Relaxed structures from a DFT study of interstitial H at the Si core of the Frank partial of vacancy type in SiC (P63mc)

They can include metastable forms and reference structures, such as a clean host or a free molecule. Learned potentials proposed many of the starting structures, and made any amorphous part.

The defect in the dipole's cell (C360HSi360, charge -1), relaxed in r2SCAN:
721
Lattice="15.9459 -19.0004 0.0069 16.0182 19.0004 0.1043 0 0 12.3107" pbc="T T T"
Si 19.474 -8.432 0.045
C 14.195 -6.487 0.045
C 21.253 -8.995 0.05
Si 24.799 -8.036 0.067
C 19.481 -6.546 0.062
Si 15.982 -5.928 0.059
Si 21.236 -5.861 0.066
C 16.029 -4.059 0.087
C 21.252 -3.999 0.079
C 10.707 -3.709 0.061
Si 17.794 -3.436 0.086
Si 12.547 -3.336 0.09
Si 22.992 -3.31 0.071
C 17.867 -1.565 0.107
Si 16.128 -0.934 0.126
Si 21.356 -0.902 0.1
C 16.108 0.93 0.141
C 21.262 0.919 0.141
Si 19.535 1.545 0.127
C 8.985 2.864 0.114
C 14.286 3.411 0.141
C 19.49 3.42 0.112
Si 10.729 3.747 0.143
Si 21.257 3.969 0.099
Si 16.027 4.057 0.122
C 10.687 5.606 0.109
Si 7.118 5.748 0.065
C 21.278 5.84 0.09
C 16.007 5.931 0.105
Si 12.456 6.377 0.108
Si 17.77 6.57 0.095
C 7.128 7.655 0.064
C 12.467 8.255 0.092
C 17.767 8.463 0.083
Si 10.66 8.685 0.085
Si 15.992 9.078 0.085
C 10.663 10.566 0.07
C 12.686 -1.511 0.165
Si 10.977 -0.87 0.22
Si 14.378 1.55 0.175
C 11.036 0.919 0.277
Si 9.217 1.023 0.389
Si 6.353 0.229 1.225
C 7.997 -3.32 1.408
Si 4.457 -2.307 1.427
C 4.494 -0.358 1.356
C 16.788 -16.753 1.489
C 18.621 -14.2 1.527
C 13.239 -14.036 1.52
Si 15.034 -13.488 1.526
C 15.045 -11.568 1.548
C 9.733 -11.101 1.528
Si 13.287 -10.822 1.544
C 7.945 -8.391 1.508
Si 11.514 -8.149 1.543
C 6.165 -5.677 1.482
Si 7.97 -5.227 1.466
C 2.63 -2.903 1.459
Si 0.793 0.323 1.452
C 25.315 0.446 1.532
C 6.349 2.285 1.481
Si 2.666 2.878 1.48
Si 20.408 -13.517 1.55
C 20.403 -11.587 1.575
Si 18.609 -10.995 1.563
C 18.599 -9.095 1.579
C 13.267 -8.929 1.557
C 23.925 -8.746 1.604
Si 16.83 -8.455 1.575
Si 22.119 -8.303 1.594
C 16.844 -6.566 1.596
C 22.117 -6.436 1.605
C 11.519 -6.266 1.557
Si 18.61 -5.934 1.603
Si 13.338 -5.832 1.586
Si 23.865 -5.705 1.607
C 18.644 -4.063 1.622
C 13.396 -3.983 1.625
C 23.843 -3.888 1.611
Si 15.181 -3.417 1.63
Si 20.396 -3.401 1.62
Si 9.816 -3.012 1.603
Si 25.493 -2.964 1.609
C 29.115 -2.934 1.6
C 20.484 -1.544 1.636
Si 24.225 -1.085 1.596
Si 18.725 -0.936 1.645
C 30.904 -0.306 1.583
Si 27.212 0.522 1.576
C 27.378 2.521 1.607
Si 29.192 3.026 1.606
Si 8.036 3.308 1.629
C 22.094 3.355 1.645
Si 23.883 3.787 1.608
Si 18.635 4.055 1.645
C 8.029 5.219 1.615
C 23.936 5.641 1.616
C 13.369 5.843 1.65
C 18.638 5.932 1.635
Si 25.756 5.998 1.621
Si 9.776 6.099 1.64
Si 15.124 6.537 1.642
Si 20.416 6.503 1.624
C 9.797 7.983 1.626
Si 7.982 8.377 1.605
C 15.122 8.424 1.627
C 20.417 8.388 1.617
Si 23.995 8.716 1.619
Si 13.329 8.944 1.627
Si 18.656 9.075 1.619
C 13.319 10.843 1.613
C 18.642 10.974 1.608
Si 11.51 11.304 1.608
Si 22.203 11.411 1.606
Si 16.859 11.632 1.608
C 11.496 13.218 1.601
C 16.843 13.554 1.596
Si 13.218 14.091 1.599
Si 18.639 14.172 1.586
Si 14.975 16.755 1.583
C 15.272 -1.553 1.666
Si 13.546 -0.915 1.7
C 13.558 0.927 1.727
C 18.659 0.926 1.654
Si 22.188 1.494 1.704
Si 16.936 1.562 1.672
C 11.674 3.322 1.692
C 16.885 3.44 1.661
Si 13.405 3.991 1.677
C 9.947 -1.18 1.79
Si 11.821 1.507 1.789
C 8.761 -0.071 2.038
C 7.281 -0.563 2.609
Si 7.18 -2.513 2.902
Si 3.567 0.304 2.93
C 14.048 -16.692 3.037
Si 15.876 -16.099 3.034
Si 8.847 -7.854 3.046
C 8.832 -5.952 3.023
Si 5.313 -4.95 3.014
C 5.346 -3.005 2.975
C 1.724 -0.326 2.977
Si 24.508 1.25 3.012
C 3.589 2.237 3.009
Si 5.404 2.908 3.03
C 15.917 -14.172 3.06
Si 17.715 -13.556 3.069
Si 12.382 -13.301 3.062
C 17.719 -11.636 3.096
C 12.385 -11.385 3.079
Si 15.944 -10.968 3.091
Si 21.265 -10.883 3.122
Si 10.636 -10.575 3.07
C 15.937 -9.073 3.108
C 21.253 -8.996 3.128
C 10.6 -8.68 3.076
Si 14.179 -8.366 3.102
Si 19.474 -8.432 3.123
Si 24.799 -8.036 3.145
C 14.195 -6.487 3.123
C 19.481 -6.545 3.14
C 24.8 -6.167 3.145
Si 15.981 -5.928 3.137
Si 21.236 -5.861 3.144
Si 10.66 -5.573 3.095
Si 26.521 -5.26 3.146
C 10.707 -3.708 3.139
Si 22.99 -3.307 3.149
C 26.494 -3.333 3.146
Si 28.161 -2.328 3.138
C 23.15 -1.41 3.149
C 28.072 -0.272 3.13
Si 29.965 0.353 3.126
C 24.697 3.081 3.146
C 5.385 4.872 3.081
Si 7.118 5.748 3.142
C 7.128 7.655 3.142
C 10.663 10.565 3.147
C 21.305 10.843 3.146
C 15.974 10.981 3.15
Si 14.175 11.554 3.149
Si 19.539 11.583 3.144
C 14.149 13.494 3.139
C 19.529 13.504 3.128
Si 15.93 14.188 3.133
C 15.907 16.116 3.121
Si 17.729 16.75 3.102
C 16.028 -4.058 3.165
C 21.251 -3.997 3.157
Si 17.793 -3.435 3.164
Si 12.547 -3.336 3.168
C 17.866 -1.563 3.186
C 12.687 -1.51 3.243
Si 16.127 -0.933 3.204
Si 21.342 -0.909 3.177
C 16.107 0.932 3.221
C 21.19 0.919 3.19
Si 19.477 1.552 3.186
C 8.985 2.864 3.192
Si 26.545 3.316 3.15
C 14.286 3.411 3.219
C 19.475 3.426 3.186
Si 10.73 3.747 3.221
Si 21.236 3.994 3.167
Si 16.026 4.058 3.201
C 26.602 5.243 3.159
C 10.687 5.606 3.186
C 16.007 5.931 3.183
C 21.271 5.853 3.166
Si 23.076 6.316 3.158
Si 12.457 6.377 3.186
Si 17.77 6.57 3.174
C 23.078 8.196 3.158
C 12.468 8.255 3.17
C 17.768 8.463 3.161
Si 10.66 8.685 3.163
Si 21.322 8.949 3.156
Si 15.992 9.078 3.163
Si 10.977 -0.87 3.298
Si 14.377 1.551 3.254
C 11.037 0.919 3.354
Si 9.218 1.023 3.466
Si 6.354 0.229 4.303
C 4.494 -0.358 4.433
Si 7.97 -5.227 4.543
C 7.998 -3.32 4.485
C 2.63 -2.903 4.537
Si 4.457 -2.307 4.505
Si 0.792 0.323 4.528
C 16.787 -16.753 4.566
C 18.62 -14.2 4.604
C 13.237 -14.037 4.597
Si 15.033 -13.488 4.603
Si 20.407 -13.517 4.628
C 15.044 -11.569 4.625
C 9.728 -11.107 4.606
Si 18.609 -10.995 4.641
Si 13.286 -10.824 4.621
C 13.266 -8.93 4.634
C 7.945 -8.391 4.585
Si 11.514 -8.149 4.62
C 11.519 -6.266 4.634
C 6.165 -5.677 4.559
C 6.349 2.285 4.559
Si 2.666 2.877 4.557
C 20.403 -11.587 4.652
C 18.599 -9.095 4.656
C 23.925 -8.746 4.681
Si 16.83 -8.455 4.653
Si 22.119 -8.303 4.672
C 16.844 -6.566 4.673
C 22.117 -6.436 4.682
Si 18.61 -5.934 4.681
Si 13.339 -5.832 4.664
Si 23.865 -5.706 4.684
C 18.644 -4.063 4.7
C 13.396 -3.982 4.703
C 23.842 -3.888 4.687
Si 15.181 -3.416 4.708
Si 20.395 -3.401 4.699
Si 9.816 -3.012 4.681
Si 25.494 -2.97 4.685
C 29.114 -2.934 4.676
C 15.272 -1.552 4.745
C 20.48 -1.543 4.715
Si 24.227 -1.094 4.682
Si 18.721 -0.932 4.726
C 30.902 -0.307 4.658
C 25.256 0.477 4.658
Si 27.179 0.532 4.669
C 18.659 0.932 4.745
Si 21.913 1.554 4.743
C 27.372 2.521 4.684
Si 29.19 3.024 4.684
Si 8.036 3.308 4.706
C 16.884 3.441 4.742
C 22.062 3.372 4.717
Si 23.87 3.761 4.694
Si 18.632 4.056 4.73
C 8.029 5.219 4.693
C 23.928 5.62 4.696
C 13.369 5.842 4.728
C 18.637 5.933 4.715
Si 25.749 5.989 4.701
Si 9.776 6.099 4.718
Si 15.124 6.537 4.721
Si 20.414 6.504 4.708
C 9.797 7.983 4.703
Si 7.982 8.377 4.683
C 15.123 8.424 4.705
C 20.417 8.388 4.697
Si 23.994 8.716 4.697
Si 13.329 8.943 4.705
Si 18.656 9.075 4.698
C 13.319 10.843 4.69
C 18.642 10.974 4.686
Si 11.51 11.303 4.686
Si 22.203 11.411 4.683
Si 16.859 11.632 4.686
C 11.496 13.217 4.679
C 16.843 13.554 4.673
Si 13.218 14.091 4.677
Si 18.639 14.172 4.664
Si 14.974 16.755 4.66
Si 13.546 -0.914 4.778
C 13.557 0.927 4.806
H 23.31 1.08 4.811
Si 16.933 1.563 4.758
C 11.674 3.322 4.771
Si 13.405 3.991 4.756
C 9.947 -1.18 4.867
Si 11.821 1.507 4.867
C 8.761 -0.071 5.116
C 7.281 -0.563 5.686
Si 7.18 -2.513 5.98
Si 3.567 0.304 6.007
C 14.049 -16.692 6.113
Si 15.876 -16.099 6.111
C 15.918 -14.172 6.137
Si 17.715 -13.555 6.147
Si 12.383 -13.3 6.14
Si 10.636 -10.574 6.147
Si 8.847 -7.854 6.124
C 8.832 -5.952 6.1
Si 5.313 -4.95 6.091
C 5.346 -3.005 6.053
C 1.724 -0.326 6.053
C 3.589 2.237 6.086
Si 5.404 2.908 6.107
C 17.719 -11.636 6.173
C 12.385 -11.384 6.156
Si 15.944 -10.968 6.168
Si 21.265 -10.883 6.199
C 15.937 -9.072 6.185
C 21.253 -8.996 6.206
C 10.6 -8.68 6.152
Si 14.179 -8.365 6.179
Si 19.474 -8.432 6.201
Si 24.799 -8.036 6.222
C 14.195 -6.487 6.2
C 19.481 -6.545 6.217
C 24.8 -6.167 6.222
Si 15.982 -5.928 6.214
Si 21.236 -5.861 6.222
Si 10.66 -5.573 6.172
Si 26.521 -5.259 6.225
C 16.028 -4.058 6.242
C 21.252 -3.997 6.234
C 10.707 -3.708 6.216
Si 17.793 -3.435 6.243
Si 12.547 -3.336 6.246
Si 22.991 -3.306 6.227
C 26.494 -3.332 6.223
Si 28.162 -2.327 6.215
C 23.152 -1.409 6.226
C 28.076 -0.271 6.206
Si 29.966 0.353 6.201
C 24.7 3.081 6.23
Si 26.547 3.317 6.228
C 5.385 4.872 6.159
C 26.603 5.244 6.24
Si 7.118 5.748 6.22
Si 23.077 6.316 6.238
C 7.128 7.655 6.219
C 23.078 8.196 6.235
C 12.468 8.255 6.247
C 17.768 8.463 6.24
Si 10.66 8.685 6.24
Si 21.322 8.949 6.235
Si 15.992 9.078 6.241
C 10.663 10.565 6.225
C 21.305 10.843 6.224
C 15.974 10.981 6.228
Si 14.175 11.554 6.227
Si 19.539 11.583 6.222
C 14.149 13.494 6.216
C 19.529 13.505 6.205
Si 15.93 14.188 6.21
C 15.907 16.116 6.197
Si 17.729 16.75 6.179
C 17.866 -1.563 6.266
C 12.687 -1.51 6.321
Si 16.127 -0.933 6.284
Si 21.345 -0.905 6.252
C 16.107 0.931 6.304
C 21.201 0.923 6.301
Si 24.539 1.245 6.305
Si 14.377 1.551 6.334
Si 19.485 1.551 6.3
C 8.985 2.864 6.27
C 14.286 3.411 6.298
C 19.477 3.425 6.272
Si 10.73 3.747 6.299
Si 21.24 3.991 6.273
Si 16.026 4.057 6.282
C 10.687 5.606 6.264
C 16.007 5.931 6.262
C 21.272 5.851 6.25
Si 12.457 6.377 6.264
Si 17.77 6.57 6.254
Si 10.977 -0.87 6.376
C 11.037 0.919 6.433
Si 9.218 1.023 6.544
Si 6.353 0.229 7.38
C 4.494 -0.358 7.51
C 16.788 -16.753 7.643
C 6.165 -5.677 7.637
Si 7.97 -5.227 7.621
C 7.997 -3.32 7.563
C 2.63 -2.903 7.614
Si 4.457 -2.307 7.582
Si 0.793 0.323 7.605
C 6.349 2.285 7.636
Si 2.666 2.878 7.635
C 18.621 -14.2 7.681
C 13.24 -14.035 7.675
Si 15.035 -13.487 7.68
Si 20.408 -13.517 7.705
C 15.045 -11.568 7.703
C 20.403 -11.587 7.73
C 9.733 -11.1 7.684
Si 18.609 -10.995 7.718
Si 13.288 -10.822 7.698
C 18.599 -9.095 7.734
C 13.267 -8.929 7.711
Si 16.83 -8.455 7.73
C 7.945 -8.39 7.663
Si 22.119 -8.302 7.75
Si 11.514 -8.149 7.697
C 11.519 -6.266 7.711
Si 13.339 -5.832 7.741
C 30.906 -0.306 7.734
Si 18.639 14.172 7.741
Si 14.976 16.755 7.737
C 23.925 -8.746 7.759
C 16.844 -6.566 7.751
C 22.118 -6.436 7.759
Si 18.61 -5.934 7.758
Si 23.866 -5.704 7.761
C 18.645 -4.062 7.778
C 13.396 -3.983 7.781
C 23.843 -3.887 7.764
Si 15.181 -3.417 7.786
Si 20.397 -3.4 7.777
Si 9.816 -3.012 7.758
Si 25.492 -2.962 7.763
C 29.115 -2.934 7.753
C 15.272 -1.553 7.824
C 20.486 -1.543 7.792
Si 24.227 -1.078 7.769
Si 18.727 -0.936 7.806
C 25.34 0.439 7.785
Si 27.224 0.522 7.764
C 18.662 0.926 7.833
Si 22.212 1.487 7.809
Si 16.938 1.562 7.841
C 27.382 2.523 7.763
Si 29.195 3.027 7.762
Si 8.036 3.308 7.784
C 11.674 3.322 7.848
C 16.886 3.44 7.822
C 22.099 3.352 7.793
Si 23.885 3.788 7.779
Si 13.405 3.991 7.834
Si 18.636 4.055 7.813
C 8.029 5.219 7.771
C 23.938 5.642 7.775
C 13.369 5.843 7.806
C 18.638 5.932 7.795
Si 25.758 5.999 7.782
Si 9.776 6.099 7.796
Si 15.124 6.537 7.799
Si 20.416 6.503 7.79
C 9.797 7.983 7.781
Si 7.982 8.377 7.761
C 15.122 8.424 7.783
C 20.418 8.388 7.776
Si 23.995 8.717 7.775
Si 13.329 8.944 7.783
Si 18.656 9.074 7.776
C 13.319 10.843 7.768
C 18.642 10.974 7.764
Si 11.51 11.304 7.763
Si 22.203 11.411 7.761
Si 16.859 11.632 7.764
C 11.496 13.218 7.757
C 16.843 13.554 7.751
Si 13.218 14.091 7.754
C 9.947 -1.18 7.945
Si 13.546 -0.915 7.857
C 13.558 0.927 7.885
Si 11.821 1.507 7.946
C 8.76 -0.071 8.193
C 7.281 -0.563 8.764
C 5.346 -3.005 9.13
Si 7.18 -2.513 9.057
C 1.724 -0.325 9.131
Si 3.567 0.305 9.085
C 14.053 -16.691 9.192
Si 15.878 -16.097 9.189
C 15.919 -14.171 9.215
Si 17.716 -13.555 9.224
Si 12.388 -13.295 9.218
C 12.389 -11.38 9.234
Si 15.945 -10.968 9.246
Si 10.639 -10.571 9.225
C 10.601 -8.678 9.231
Si 8.847 -7.853 9.201
C 8.832 -5.952 9.178
Si 10.66 -5.573 9.25
Si 5.313 -4.95 9.169
C 3.589 2.237 9.164
Si 5.404 2.908 9.185
C 5.385 4.872 9.236
C 17.72 -11.635 9.251
Si 21.265 -10.883 9.277
C 15.937 -9.072 9.263
C 21.253 -8.995 9.283
Si 14.178 -8.365 9.257
Si 19.474 -8.432 9.278
Si 24.799 -8.035 9.3
C 14.195 -6.487 9.278
C 19.481 -6.545 9.295
C 24.801 -6.166 9.3
Si 15.982 -5.928 9.292
Si 21.236 -5.861 9.3
Si 26.521 -5.255 9.302
C 16.029 -4.059 9.32
C 21.252 -3.998 9.312
C 10.707 -3.709 9.294
Si 17.794 -3.436 9.321
Si 12.547 -3.336 9.323
Si 22.992 -3.309 9.305
C 26.495 -3.328 9.301
Si 28.169 -2.327 9.294
C 17.868 -1.565 9.344
C 23.156 -1.421 9.306
Si 21.356 -0.901 9.33
C 28.107 -0.272 9.291
Si 29.978 0.353 9.283
Si 24.484 1.256 9.296
C 8.985 2.864 9.347
C 24.723 3.1 9.305
Si 26.553 3.323 9.306
C 19.491 3.419 9.345
Si 21.259 3.967 9.337
C 26.613 5.253 9.316
C 10.687 5.606 9.342
Si 7.118 5.748 9.297
C 21.279 5.839 9.325
C 16.007 5.931 9.34
Si 23.078 6.32 9.315
Si 12.456 6.377 9.341
Si 17.77 6.57 9.332
C 7.128 7.655 9.297
C 23.078 8.2 9.313
C 12.467 8.255 9.325
C 17.767 8.463 9.318
Si 10.66 8.685 9.318
Si 21.323 8.951 9.313
Si 15.992 9.078 9.319
C 10.663 10.566 9.303
C 21.305 10.844 9.302
C 15.975 10.981 9.305
Si 14.175 11.554 9.304
Si 19.539 11.584 9.3
C 14.149 13.494 9.294
C 19.529 13.505 9.283
Si 15.93 14.188 9.288
C 15.908 16.116 9.275
Si 17.73 16.75 9.257
C 12.686 -1.511 9.398
Si 16.129 -0.935 9.362
C 16.109 0.93 9.384
C 21.261 0.919 9.354
Si 19.536 1.543 9.359
Si 14.379 1.55 9.413
C 14.287 3.411 9.376
Si 10.729 3.747 9.376
Si 16.027 4.057 9.36
Si 10.977 -0.87 9.453
C 11.036 0.919 9.51
Si 9.217 1.023 9.621
Si 6.353 0.229 10.458
C 7.998 -3.32 10.641
C 4.493 -0.358 10.588
C 16.789 -16.752 10.721
C 7.945 -8.389 10.741
C 6.165 -5.676 10.715
Si 7.97 -5.227 10.699
C 2.63 -2.903 10.692
Si 4.457 -2.307 10.66
Si 0.796 0.323 10.684
C 6.349 2.285 10.714
Si 2.667 2.878 10.713
C 18.621 -14.199 10.759
C 13.242 -14.033 10.753
Si 15.036 -13.486 10.758
Si 20.408 -13.517 10.783
C 15.046 -11.567 10.781
C 20.403 -11.587 10.807
C 9.734 -11.098 10.761
Si 18.609 -10.995 10.796
Si 13.289 -10.821 10.776
C 18.599 -9.095 10.812
C 13.267 -8.928 10.79
C 23.925 -8.745 10.837
Si 16.83 -8.455 10.808
Si 22.119 -8.302 10.827
Si 11.514 -8.148 10.775
C 16.844 -6.566 10.828
C 22.118 -6.436 10.837
C 11.519 -6.265 10.789
Si 18.611 -5.934 10.836
Si 13.338 -5.832 10.819
Si 23.866 -5.704 10.839
C 23.845 -3.887 10.843
Si 9.816 -3.012 10.836
Si 25.493 -2.959 10.841
C 29.117 -2.935 10.832
Si 24.23 -1.074 10.836
C 30.913 -0.306 10.815
C 25.327 0.453 10.806
Si 27.216 0.526 10.823
C 27.384 2.525 10.84
Si 29.196 3.028 10.84
Si 23.892 3.79 10.847
C 8.029 5.219 10.848
Si 7.982 8.377 10.838
C 13.319 10.843 10.846
C 18.643 10.974 10.841
Si 11.51 11.305 10.841
Si 22.203 11.412 10.839
Si 16.859 11.632 10.841
C 11.496 13.219 10.834
C 16.843 13.555 10.829
Si 13.219 14.091 10.832
Si 18.639 14.172 10.819
Si 14.978 16.755 10.816
C 18.646 -4.063 10.855
C 13.396 -3.983 10.858
Si 15.181 -3.418 10.863
Si 20.398 -3.399 10.854
C 15.271 -1.554 10.9
C 20.49 -1.542 10.87
Si 13.545 -0.915 10.933
Si 18.733 -0.934 10.881
C 18.686 0.928 10.899
Si 22.219 1.48 10.91
Si 16.953 1.562 10.913
Si 8.035 3.308 10.861
C 11.673 3.322 10.926
C 22.106 3.346 10.874
C 16.891 3.439 10.897
Si 13.404 3.991 10.911
Si 18.643 4.05 10.884
C 23.939 5.644 10.851
C 13.368 5.843 10.883
C 18.64 5.929 10.87
Si 25.76 6.001 10.856
Si 9.776 6.099 10.873
Si 15.123 6.538 10.876
Si 20.419 6.498 10.862
C 9.797 7.983 10.859
C 15.122 8.424 10.861
C 20.418 8.385 10.852
Si 23.996 8.718 10.852
Si 13.328 8.944 10.86
Si 18.657 9.074 10.853
C 9.947 -1.18 11.022
C 13.556 0.926 10.961
Si 11.82 1.507 11.022
C 8.76 -0.071 11.271
C 7.281 -0.563 11.841
Si 7.18 -2.513 12.135
Si 5.313 -4.95 12.247
C 5.346 -3.005 12.208
C 1.725 -0.325 12.21
Si 3.567 0.305 12.163
C 3.589 2.237 12.242
C 14.052 -16.691 12.27
Si 15.878 -16.098 12.267
C 15.919 -14.171 12.293
Si 17.715 -13.555 12.302
Si 12.387 -13.296 12.294
C 17.72 -11.635 12.329
C 12.388 -11.381 12.311
Si 15.944 -10.968 12.324
Si 10.639 -10.571 12.303
C 15.937 -9.072 12.341
C 10.601 -8.678 12.309
Si 14.178 -8.365 12.335
Si 8.847 -7.853 12.279
C 8.832 -5.952 12.256
Si 10.66 -5.573 12.328
Si 24.486 1.257 12.292
Si 5.404 2.908 12.263
C 5.385 4.872 12.314
Si 17.73 16.75 12.335
Si 21.265 -10.883 12.355
C 24.801 -6.166 12.378
Si 26.521 -5.256 12.379
C 26.495 -3.329 12.379
Si 28.167 -2.327 12.371
C 23.155 -1.42 12.381
C 28.1 -0.272 12.359
Si 29.975 0.353 12.357
C 24.717 3.098 12.381
Si 26.551 3.322 12.382
C 26.611 5.251 12.393
Si 23.078 6.32 12.39
C 23.078 8.2 12.39
Si 21.323 8.951 12.388
C 21.305 10.844 12.379
C 15.975 10.981 12.383
Si 14.175 11.554 12.382
Si 19.539 11.584 12.377
C 14.149 13.494 12.372
C 19.529 13.505 12.361
Si 15.93 14.188 12.366
C 15.908 16.116 12.354
